Relaxed crystal structures

BaPbO3 (Pnma), relaxed in r2SCAN:
{"group": "Pnma", "cell": {"a": 6.05, "b": 8.556, "c": 6.104}, "sites": [["Ba", "4c", 0.0132, 0.25, 0.496], ["Pb", "4a", 0, 0, 0], ["O", "4c", 0.4931, 0.25, 0.5621], ["O", "8d", 0.2313, 0.5337, 0.731]]}
